Relaxed structures: amorphous La50Ni44P6

A learned potential made each cell by melting and quenching, and DFT then relaxed it at 0 K.

A cell of the glass, with its volume free (La50Ni44P6), relaxed in r2SCAN:
100
Lattice="13.286 0 0 0 13.286 0 0 0 13.286" pbc="T T T"
La 1.777 4.581 0.246
Ni 1.6 7.515 0.289
La 8.027 7.807 0.257
La 11.929 6.879 0.364
Ni 5.662 12.808 0.42
Ni 9.519 2.064 0.767
La 10.937 10.564 0.762
Ni 3.541 11.746 0.859
Ni 0.491 0.976 1.138
Ni 11.145 0.174 1.531
La 5.651 10.057 1.52
La 8.246 12.505 1.475
La 12.143 2.945 1.599
Ni 0.201 8.927 1.554
La 9.07 4.836 1.651
La 3.971 6.951 1.879
Ni 4.127 4.055 2.177
Ni 9.937 7.774 2.226
La 6.685 2.421 2.306
Ni 6.43 5.511 2.404
Ni 2.128 12.949 2.444
Ni 8.638 9.86 2.66
La 2.045 10.034 2.894
La 1.888 2.478 3.403
Ni 10.189 11.961 3.383
La 4.742 12.977 3.372
La 12.833 12.825 3.482
La 0.761 6.304 3.553
La 11.427 9.239 3.915
Ni 6.751 10.683 3.942
Ni 7.775 4.162 4.144
La 7.715 7.486 4.132
Ni 4.424 2.314 4.184
Ni 7.371 13.011 4.231
La 9.741 1.543 4.325
La 10.838 5.242 4.424
Ni 12.363 2.3 4.604
P 2.961 7.724 4.631
La 4.807 5.064 4.81
Ni 12.533 7.032 5.73
La 8.817 11.013 5.651
Ni 9.982 7.373 5.85
La 4.986 9.455 5.775
La 2.48 12.942 5.772
La 6.601 1.397 6.227
Ni 5.967 12.015 6.232
La 0.837 9.398 6.386
La 8.205 4.642 6.62
La 13.21 3.564 6.729
Ni 10.775 3.081 6.812
Ni 11.41 9.028 6.802
P 6.117 6.902 6.928
La 12.189 13.142 6.924
La 3.278 2.55 6.976
La 2.226 6.35 7.237
Ni 9.011 1.921 7.8
Ni 4.69 5.418 7.798
La 11.492 6.363 8.029
La 8.29 8.524 8.02
P 10.763 10.632 8.064
P 6.457 11.069 8.22
Ni 1.708 0.048 8.258
Ni 5.251 3.257 8.457
Ni 11.233 1.449 8.6
La 3.349 11.041 8.602
Ni 2.024 8.743 8.833
La 8.977 12.714 9.015
Ni 7.217 2.214 9.25
La 4.945 0.384 9.39
Ni 0.246 4.732 9.476
La 4.736 7.837 9.528
La 7.006 5.14 9.806
La 13.229 10.979 9.84
La 0.547 1.738 9.895
Ni 9.392 6.759 9.949
La 10.232 3.546 9.959
La 3.14 4.314 10.259
Ni 2.221 12.587 10.62
La 0.701 7.155 10.728
La 10.44 9.119 10.711
Ni 5.355 2.856 10.931
Ni 7.367 7.677 10.927
Ni 11.389 5.839 11.008
La 6.597 10.58 11.233
Ni 12.963 4.147 11.73
P 9.226 11.82 11.803
Ni 4.245 12.165 11.84
La 7.342 1.203 11.947
Ni 9.135 5.763 12.045
La 11.188 0.824 12.242
P 3.389 6.684 12.18
La 2.956 9.624 12.176
Ni 5.335 7.936 12.4
Ni 13.121 9.31 12.419
Ni 0.797 2.197 12.463
Ni 8.372 3.58 12.62
Ni 10.748 4.029 12.639
La 3.505 1.303 13.046
La 5.759 4.866 13.015
La 0.866 11.99 13.192

A cell of the glass, with its volume free (La50Ni44P6), relaxed in r2SCAN:
100
Lattice="13.2887 0 0 0 13.2887 0 0 0 13.2887" pbc="T T T"
Ni 7.339 4.446 0.057
Ni 7.336 6.899 0.216
Ni 3.259 12.177 0.235
La 2.266 9.66 0.484
La 11.677 8.814 0.554
Ni 4.663 3.943 0.897
La 9.106 11.82 0.95
Ni 9.499 3.101 1.005
Ni 0.644 7.014 1.22
La 1.653 4.483 1.283
La 7.153 1.943 1.352
Ni 5.556 7.926 1.585
P 4.511 0.193 1.723
Ni 0.425 2.182 1.808
Ni 8.879 5.328 1.869
La 11.827 4.954 2.119
La 5.196 10.445 2.157
P 12.319 11.414 2.199
La 8.356 8.301 2.332
Ni 6.477 12.798 2.433
La 1.701 12.965 2.485
La 11.415 1.036 2.637
La 6.324 5.312 2.812
La 3.214 7.254 3.034
Ni 7.894 11.194 3.346
La 0.024 8.694 3.48
La 4.174 2.514 3.599
P 2.522 10.241 3.668
Ni 0.746 5.872 3.907
La 9.236 3.665 4.092
Ni 5.787 7.742 4.215
La 10.484 11.143 4.554
La 7.774 0.447 4.825
La 0.721 3.007 4.831
Ni 6.679 3.223 4.833
Ni 11.784 4.761 4.918
La 10.313 7.183 4.85
Ni 4.271 9.411 4.89
La 4.316 12.343 5.067
Ni 2.565 1.028 5.439
La 7.05 9.878 5.542
La 0.402 12.162 5.697
Ni 10.909 0.129 5.871
Ni 5.164 1.673 6.103
La 3.489 5.818 6.144
P 12.261 9.335 6.166
La 7.399 6.081 6.367
La 13.21 6.343 6.643
La 2.243 9.303 6.591
Ni 5.346 4.044 6.718
Ni 3.208 2.931 6.761
Ni 10.15 5.321 6.769
Ni 5.224 8.221 6.777
La 11.14 2.713 7.051
Ni 6.309 13.065 7.075
Ni 11.296 11.166 7.356
Ni 1.666 4.291 7.766
La 7.191 2.652 7.921
La 9.47 8.985 8
Ni 2.143 11.528 8.037
Ni 5.594 6.184 8.166
La 9.046 12.77 8.237
La 5.389 10.896 8.422
La 3.434 0.907 8.459
Ni 1.531 6.634 8.658
Ni 9.403 4.251 8.865
Ni 6.691 8.374 8.882
La 12.619 13.275 8.923
La 13.172 9.507 9.018
La 3.748 7.889 9.427
Ni 10.611 2.088 9.538
La 11.064 6.387 9.45
La 4.057 4.165 9.606
Ni 6.692 13.205 9.61
La 0.441 3.802 9.908
Ni 7.664 10.733 9.924
La 7.339 5.798 10.262
Ni 8.75 8.304 10.502
Ni 5.638 1.871 10.639
Ni 11.049 4.138 10.681
P 1.282 1.114 10.78
La 2.38 11.593 10.751
Ni 10.535 0.29 11.039
La 10.289 10.915 10.977
Ni 11.182 8.436 11.124
La 8.438 2.348 11.275
Ni 8.266 12.661 11.476
La 0.826 7.129 11.652
Ni 13.256 10.013 11.684
La 6.516 9.208 11.961
P 5.719 3.455 12.185
La 5.729 12.736 12.194
Ni 12.488 5.328 12.534
La 12.061 2.393 12.551
La 9.813 5.916 12.652
La 13.039 12.51 12.794
La 3.132 1.818 12.863
La 4.614 6.176 12.874
Ni 9.204 8.851 12.867
Ni 9.793 0.817 13.261

A cell of the glass, with its volume free (La50Ni44P6), relaxed in r2SCAN:
100
Lattice="13.2399 0 0 0 13.2399 0 0 0 13.2399" pbc="T T T"
Ni 4.833 1.452 0.255
La 10.338 3.391 0.285
La 0.643 5.358 0.44
Ni 11.029 6.136 0.379
Ni 1.366 10.238 0.52
Ni 13.02 2.25 0.62
La 4.306 10.193 0.934
La 7.359 12.622 0.931
La 8.026 6.604 1.038
La 12.131 8.69 1.001
Ni 1.738 7.937 1.371
La 2.072 12.975 1.431
La 11.169 13.074 1.51
La 7.011 2.961 1.637
La 3.362 3.081 1.809
Ni 6.691 9.291 1.849
Ni 5.53 5.185 1.937
Ni 13.005 11.353 1.993
Ni 4.652 13.109 2.1
Ni 10.139 4.835 2.348
La 9.257 9.816 2.505
Ni 10.7 7.141 2.592
La 12.82 3.282 3.207
La 3.361 6.723 3.202
Ni 8.184 13.168 3.345
Ni 4.764 9.233 3.438
Ni 6.037 1.236 3.468
La 1.582 9.837 3.519
Ni 7.817 4.862 3.579
Ni 3.559 11.63 3.792
La 9.342 2.234 3.995
Ni 12.008 10.612 3.985
La 6.384 11.339 4.192
La 13.086 6.858 4.278
La 6.823 7.46 4.373
P 2.17 4.147 4.595
Ni 10.773 8.706 4.588
La 5.32 4.027 4.734
La 0.261 13.108 4.735
La 3.415 1.026 4.875
La 10.054 5.553 4.981
Ni 8.501 9.553 5.46
La 10.208 12.001 5.488
Ni 11.569 1.593 5.565
Ni 7.748 3.608 5.996
Ni 2.357 11.874 5.975
La 6.78 0.844 6.144
Ni 1.695 8.045 6.088
La 4.157 9.607 6.15
Ni 2.913 3.086 6.595
La 13.069 3.644 6.566
La 13.238 10.086 6.734
La 3.196 6.022 6.821
Ni 4.776 12.163 6.899
Ni 7.181 8.39 7.106
Ni 5.268 3.542 7.265
La 10.163 8.397 7.288
Ni 1.963 0.61 7.482
La 7.529 5.67 7.621
La 9.67 2.52 7.751
P 10.693 5.331 8.015
La 7.699 10.983 8.136
Ni 7.134 2.545 8.429
Ni 2.337 8.352 8.427
La 12.899 0.378 8.609
La 4.526 1.137 8.595
P 10.931 11.225 8.623
La 13.139 6.946 8.768
La 2.546 11.21 8.984
La 2.037 3.422 9.111
Ni 5.415 11.485 9.226
La 5.079 8.409 9.325
Ni 12.718 9.926 9.373
Ni 8.04 8.216 9.485
Ni 7.151 0.272 9.581
Ni 2.764 6.366 9.906
La 5.104 4.804 10.034
Ni 2.25 0.316 10.197
La 11.939 3.671 10.493
La 10.458 9.071 10.736
La 9.636 13.076 10.738
La 9.251 5.725 10.764
Ni 0.779 5.594 11.031
Ni 6.916 6.93 11.171
Ni 4.304 10.18 11.226
Ni 4.078 2.449 11.278
La 7.122 2.398 11.345
La 1.667 8.486 11.485
P 12.044 6.592 11.663
Ni 2.858 4.749 11.799
La 13.004 11.654 11.829
La 4.791 12.833 11.768
La 7.161 9.73 11.87
Ni 2.371 11.702 11.947
P 11.889 1.172 12.068
La 1.604 2.013 12.065
Ni 6.944 4.95 12.61
P 9.893 11.004 12.9
Ni 4.838 3.905 12.985
La 4.467 6.728 12.979

A cell of the glass, with its volume free (La50Ni44P6), relaxed in r2SCAN:
100
Lattice="13.2836 0 0 0 13.2836 0 0 0 13.2836" pbc="T T T"
Ni 13.132 5.371 0.013
La 12.748 1.547 0.281
La 8.976 8.403 0.406
Ni 9.178 2.161 0.51
Ni 6.909 3.037 0.473
Ni 4.866 4.55 0.745
Ni 5.777 7.11 0.77
La 2.837 13.173 0.945
La 6.761 0.144 0.974
La 2.754 9.399 1.043
Ni 8.08 10.99 1.007
La 2.031 3.794 1.083
Ni 10.727 6.306 1.114
La 12.824 7.941 1.351
Ni 12.459 12.546 1.377
La 7.908 5.126 1.692
Ni 0.831 10.942 1.886
Ni 1.32 6.248 2.259
La 5.611 10.529 2.528
Ni 7.756 2.398 2.613
P 6.929 7.782 2.613
La 12.131 4.639 2.747
La 4.982 2.763 2.846
La 10.965 10.736 2.766
La 10.186 1.5 3.084
Ni 8.152 9.645 3.14
Ni 8.694 11.99 3.144
Ni 2.348 1.709 3.168
Ni 0.03 2.294 3.178
La 4.162 6.617 3.179
Ni 3 11.105 3.429
Ni 4.234 13.223 3.371
La 9.615 7.354 3.876
La 0.755 12.871 3.908
La 0.966 9.164 4.241
La 7.196 0.144 4.587
Ni 1.44 6.487 4.635
Ni 3.814 9.026 4.675
La 1.793 3.959 5.024
Ni 4.7 11.481 5.111
Ni 11.617 9.347 5.262
Ni 8.462 10.73 5.325
P 4.619 4.429 5.37
La 6.543 8.88 5.426
Ni 10.318 4.074 5.451
La 7.516 4.059 5.68
La 3.735 0.885 5.897
La 12.218 6.595 6.026
Ni 13.206 11.163 5.981
La 12.386 2.275 6.134
La 10.535 12.215 6.092
P 9.52 1.889 6.219
Ni 9.239 6.171 6.374
Ni 6.559 11.621 6.59
Ni 1.689 7.716 6.716
La 2.929 10.543 6.827
La 4.055 6.874 7.061
La 9.742 8.89 7.21
P 1.706 2.452 7.776
Ni 8.658 11.477 7.913
Ni 4.587 12.419 7.903
La 6.977 0.79 8.004
La 13.003 9.466 8.182
La 4.359 3.682 8.286
La 10.178 4.354 8.359
La 0.659 12.911 8.449
La 0.954 5.503 8.461
Ni 3.26 0.995 8.741
P 7.261 3.742 8.855
La 7.545 6.647 8.936
Ni 11.201 7.105 8.867
La 6.164 10.297 8.852
Ni 11.259 11.472 9.073
La 10.173 0.624 9.206
Ni 2.826 11.858 9.584
P 4.72 7.32 9.95
Ni 3.206 5.616 10.094
Ni 7.795 12.623 10.191
La 13.2 2.626 10.256
La 2.452 9.108 10.292
Ni 9.527 7.037 10.616
La 9.565 10.032 10.594
Ni 12.143 13.115 10.837
La 4.994 12.735 11.058
La 3.111 2.375 11.25
La 12.355 7.037 11.25
Ni 1.661 0.042 11.279
La 7.722 2.053 11.323
Ni 1.236 4.748 11.345
La 5.903 5.055 11.614
Ni 10.622 1.837 11.758
Ni 7.487 11.153 11.995
La 0.091 11.204 12.146
Ni 3.042 11.234 12.059
Ni 7.888 6.581 12.245
La 10.287 4.553 12.307
La 5.844 8.96 12.284
La 2.846 6.533 12.683
Ni 4.864 2.173 13.067
La 9.982 12.668 13.069

A cell of the glass, with its volume free (La50Ni44P6), relaxed in r2SCAN:
100
Lattice="13.3299 0 0 0 13.3299 0 0 0 13.3299" pbc="T T T"
La 2.939 10.68 0.211
Ni 10.842 2.092 0.348
Ni 2.412 7.934 0.352
La 5.694 13.134 0.356
La 11.213 12.711 0.504
Ni 5.939 5.173 0.598
Ni 10.155 8.369 0.932
Ni 0.686 12.363 0.878
Ni 8.573 0.019 1
Ni 2.788 0.326 1.057
La 7.962 2.851 1.138
La 0.805 6.028 1.105
La 0.296 2.01 1.308
La 8.226 6.327 1.547
Ni 7.791 8.859 1.571
La 12.72 9.596 1.692
Ni 11.729 6.956 2.061
La 4.471 3 2.195
La 9.01 10.961 2.324
Ni 2.592 8.98 2.457
Ni 9.879 1.56 2.577
La 10.974 4.303 2.759
Ni 4.367 13.218 2.899
La 4.233 6.761 3.036
La 5.286 10.289 2.965
Ni 6.388 4.685 3.081
Ni 2.359 1.325 3.249
La 1.717 12.001 3.387
Ni 6.856 8.306 3.712
La 7.379 0.003 3.903
La 10.207 8.237 4.097
Ni 11.592 10.708 4.058
La 11.637 0.265 4.232
Ni 12.375 5.989 4.176
La 1.378 4.055 4.295
La 0.77 8.083 4.471
La 8.108 3.117 4.769
P 5.036 4.195 4.947
Ni 5.142 12.141 5.027
Ni 1.009 1.604 5.199
P 9.671 11.545 5.163
Ni 10.076 5.677 5.327
Ni 0.267 10.807 5.325
La 7.229 6.167 5.426
La 4.092 1.314 5.497
P 5.319 8.29 5.466
La 3.318 10.244 6.107
Ni 0.694 5.811 6.283
Ni 11.937 7.113 6.297
La 7.283 10.304 6.318
La 11.514 3.852 6.47
Ni 6.487 0.35 6.65
Ni 12.485 1.409 6.751
La 3.717 6.097 6.914
La 11.567 10.158 6.97
La 9.2 0.528 7.222
Ni 8.902 4.354 7.189
La 0.862 12.799 7.244
Ni 4.68 12.149 7.444
La 1.537 3.428 7.763
La 6.303 3.178 7.886
La 9.914 7.014 8.1
Ni 12.569 5.54 8.309
La 0.78 7.938 8.269
P 9.162 3.089 8.97
P 8.567 9.689 9.075
Ni 5.258 5.5 9.246
La 3.818 1.003 9.287
La 5.809 8.227 9.308
P 0.167 10.813 9.386
La 6.493 12.088 9.416
La 11.986 2.072 9.502
Ni 10.526 4.759 9.502
Ni 3.086 6.863 9.605
Ni 3.238 4.279 9.661
La 3.134 10.5 9.758
La 10.749 11.475 10.21
Ni 1.483 2.464 10.388
Ni 11.849 6.623 10.431
Ni 5.261 3.312 10.462
La 0.724 5.284 10.686
La 7.455 4.852 10.888
Ni 5.828 1.135 11.214
La 8.577 1.266 11.303
Ni 3.309 8.395 11.446
La 9.711 7.903 11.487
Ni 4.062 12.625 11.5
Ni 5.202 10.37 11.61
La 0.786 12.965 11.552
Ni 11.377 0.826 11.658
La 0.119 8.871 11.711
La 3.959 5.617 12.041
Ni 13.049 2.492 12.128
La 10.97 4.439 12.312
La 7.949 10.742 12.34
La 3.128 2.156 12.419
Ni 5.902 2.999 12.75
Ni 10.701 10.109 12.707
Ni 11.859 7.025 13.018
La 5.646 8.222 13.266

A cell of the glass, with its volume free (La50Ni44P6), relaxed in r2SCAN:
100
Lattice="13.2765 0 0 0 13.2765 0 0 0 13.2765" pbc="T T T"
La 10.398 12.219 0.068
Ni 2.069 12.331 0.32
La 12.919 4.256 0.37
Ni 11.153 1.917 0.635
La 3.515 9.716 0.617
La 8.358 6.189 0.744
Ni 11.282 9.78 0.725
La 2.697 2.134 1.146
La 7.396 10.934 1.075
Ni 10.287 4.173 1.248
Ni 9.111 8.828 1.523
La 2.832 5.676 1.652
P 5.579 1.187 1.929
La 8.476 1.896 1.965
P 5.75 5.555 2.035
La 11.484 7.206 2.246
Ni 1.281 7.918 2.174
La 12.409 0.596 2.365
La 0.295 10.46 2.39
P 9.323 12.58 2.719
Ni 1.039 3.53 2.906
La 3.381 12.595 2.879
Ni 4.972 10.574 3.092
La 6.434 8.364 3.185
Ni 9.22 7.513 3.813
La 10.116 10.058 3.944
La 11.203 3.515 3.953
La 5.18 3.101 4.109
Ni 4.81 5.948 4.054
La 7.818 5.288 4.153
Ni 2.841 4.417 4.308
La 3.052 8.601 4.333
Ni 13.264 8.716 4.37
La 6.71 12.761 4.413
La 0.721 5.952 4.621
La 1.619 1.585 4.826
P 8.479 2.452 4.921
Ni 10.758 6.168 5.082
Ni 3.49 11.394 5.293
Ni 4.317 0.581 5.448
La 10.192 13.208 5.451
Ni 12.236 1.428 5.808
Ni 5.544 7.518 5.792
Ni 3.457 6.205 5.991
La 0.318 11.566 5.962
Ni 5.819 5.18 6.228
Ni 8.366 11.311 6.518
La 5.529 10.335 6.574
La 8.388 8.256 6.688
La 12.098 7.924 6.813
Ni 9.924 2.268 6.895
La 9.179 4.746 7.153
Ni 11.052 10.619 7.221
Ni 0.859 1.245 7.334
La 6.708 1.805 7.314
La 3.409 3.739 7.303
P 1.671 6.183 7.446
La 12.941 3.787 7.486
La 3.331 13.004 7.714
Ni 8.746 0.164 7.93
La 2.171 9.041 7.867
Ni 6.689 12.193 8.211
Ni 6.159 4.261 8.392
Ni 13.263 10.695 8.437
La 5.108 6.878 8.467
La 11.515 0.634 8.705
Ni 9.517 7.816 9.008
La 9.103 10.724 9.005
Ni 8.714 2.384 9.08
Ni 10.782 3.49 9.115
Ni 11.694 8.921 9.185
Ni 0.762 12.969 9.156
Ni 1.33 2.144 9.479
Ni 5.008 12.555 9.889
Ni 0.697 8.672 10.125
La 11.752 6.114 10.178
Ni 7.348 8.054 10.248
La 7.94 5.485 10.324
Ni 6.77 2.983 10.359
Ni 12.793 3.437 10.393
Ni 4.905 4.577 10.413
La 2.115 5.598 10.391
La 5.69 10.007 10.425
La 3.841 2.004 10.486
La 7.588 0.323 10.625
P 2.961 8.487 10.798
La 12.167 10.94 10.834
La 2.234 11.461 10.796
Ni 1.466 3.179 11.748
La 10.006 3.023 11.754
La 9.741 8.579 11.91
La 0.2 0.892 11.973
Ni 3.424 4.248 12.466
La 5.071 6.881 12.486
La 0.407 8.191 12.74
Ni 7.091 8.478 12.737
Ni 10.902 6.041 12.757
La 4.834 12.832 12.92
La 5.94 3.407 13.141
Ni 13.253 11.251 13.199
